Relaxed structures from a DFT study of SiH3Cl adsorbed on Ru/Si-terminated CsCl-type RuSi(110)

They can include metastable forms and reference structures, such as a clean host or a free molecule. Learned potentials proposed many of the starting structures, and made any amorphous part.

A slab (ClH3Ru32Si33), relaxed in rev-vdW-DF2 with the first 32 atoms held:
69
Lattice="10.1525 0 0 -3.3842 9.5719 0 0 0 25" pbc="T T F"
Ru 0.846 1.196 6
Si 3.384 1.196 6
Ru 5.922 1.196 6
Si 8.46 1.196 6
Si 0 3.59 6
Ru 2.538 3.59 6
Si 5.076 3.59 6
Ru 7.614 3.59 6
Ru -0.846 5.982 6
Si 1.692 5.982 6
Ru 4.23 5.982 6
Si 6.768 5.982 6
Si -1.692 8.375 6
Ru 0.846 8.375 6
Si 3.384 8.375 6
Ru 5.922 8.375 6
Si 0 0 8.072
Ru 2.538 0 8.072
Si 5.076 0 8.072
Ru 7.614 0 8.072
Ru -0.846 2.393 8.072
Si 1.692 2.393 8.072
Ru 4.23 2.393 8.072
Si 6.768 2.393 8.072
Si -1.692 4.786 8.072
Ru 0.846 4.786 8.072
Si 3.384 4.786 8.072
Ru 5.922 4.786 8.072
Ru -2.538 7.179 8.072
Si 0 7.179 8.072
Ru 2.538 7.179 8.072
Si 5.076 7.179 8.072
Ru 0.844 1.193 10.083
Ru 5.964 1.165 10.14
Ru 2.541 3.592 10.083
Ru 7.61 3.588 10.082
Ru -0.846 5.987 10.082
Ru 4.189 6.012 10.137
Ru 0.889 8.347 10.139
Ru 5.881 8.404 10.137
Si 3.371 1.205 10.184
Si 8.481 1.224 10.16
Si -0.001 3.59 10.166
Si 5.075 3.591 10.178
Si 1.673 5.954 10.161
Si 6.779 5.975 10.183
Si -1.694 8.376 10.178
Si 3.385 8.374 10.175
Ru -0.844 2.4 12.11
Ru 4.222 2.419 12.122
Ru 0.84 4.781 12.11
Ru 5.929 4.76 12.122
Ru -2.511 7.181 12.122
Ru -0.874 9.571 12.122
Si 5.001 0.053 12.201
Si 5.15 7.127 12.209
Si 1.699 2.388 12.277
Si 6.76 2.392 12.269
Si 3.392 4.785 12.281
Si 8.453 4.791 12.275
Si -0.002 7.188 12.269
Ru 2.544 7.174 12.31
Si -3.38 9.565 12.281
Ru 4.237 9.567 12.311
H 7.772 0.292 13.959
H 2.322 6.933 13.96
Si 3.349 8.401 14.251
H 2.387 9.081 15.158
Cl 4.681 7.46 15.559

A slab (ClH3Ru32Si33), relaxed in rev-vdW-DF2 with the first 32 atoms held:
69
Lattice="10.1525 0 0 -3.3842 9.5719 0 0 0 25" pbc="T T F"
Ru 0.846 1.196 6
Si 3.384 1.196 6
Ru 5.922 1.196 6
Si 8.46 1.196 6
Si 0 3.59 6
Ru 2.538 3.59 6
Si 5.076 3.59 6
Ru 7.614 3.59 6
Ru -0.846 5.982 6
Si 1.692 5.982 6
Ru 4.23 5.982 6
Si 6.768 5.982 6
Si -1.692 8.375 6
Ru 0.846 8.375 6
Si 3.384 8.375 6
Ru 5.922 8.375 6
Si 0 0 8.072
Ru 2.538 0 8.072
Si 5.076 0 8.072
Ru 7.614 0 8.072
Ru -0.846 2.393 8.072
Si 1.692 2.393 8.072
Ru 4.23 2.393 8.072
Si 6.768 2.393 8.072
Si -1.692 4.786 8.072
Ru 0.846 4.786 8.072
Si 3.384 4.786 8.072
Ru 5.922 4.786 8.072
Ru -2.538 7.179 8.072
Si 0 7.179 8.072
Ru 2.538 7.179 8.072
Si 5.076 7.179 8.072
Ru 0.844 1.205 10.09
Si 3.362 1.166 10.143
Ru 7.587 3.602 10.114
Ru -0.846 5.98 10.082
Ru 4.251 5.961 10.114
Ru 0.854 8.376 10.09
Ru 5.92 8.375 10.082
Ru 5.867 1.238 10.151
Si 8.466 1.195 10.184
Si -0.008 3.591 10.18
Ru 2.596 3.552 10.151
Si 5.099 3.621 10.179
Si 1.689 5.987 10.184
Si 6.775 5.992 10.188
Si -1.691 8.377 10.165
Si 3.388 8.368 10.18
Ru 2.548 0.014 12.107
Ru 9.302 2.399 12.128
Ru 0.83 4.788 12.118
Ru -2.52 7.204 12.109
Ru 2.545 7.176 12.128
Ru 4.237 9.558 12.118
Si 6.791 2.349 12.242
Si 1.65 2.409 12.239
Si -1.673 4.795 12.24
Si 3.335 4.793 12.241
Ru 5.922 4.786 12.2
Si 5.079 7.201 12.24
Si 1.721 9.537 12.239
Si -0.001 0.013 12.286
Si 0.013 7.182 12.286
Ru 4.221 2.381 12.399
H 3.669 1.591 13.738
Si 4.651 2.995 14.658
Cl 5.923 4.78 14.769
H 5.47 2.063 15.489
H 3.498 3.466 15.481
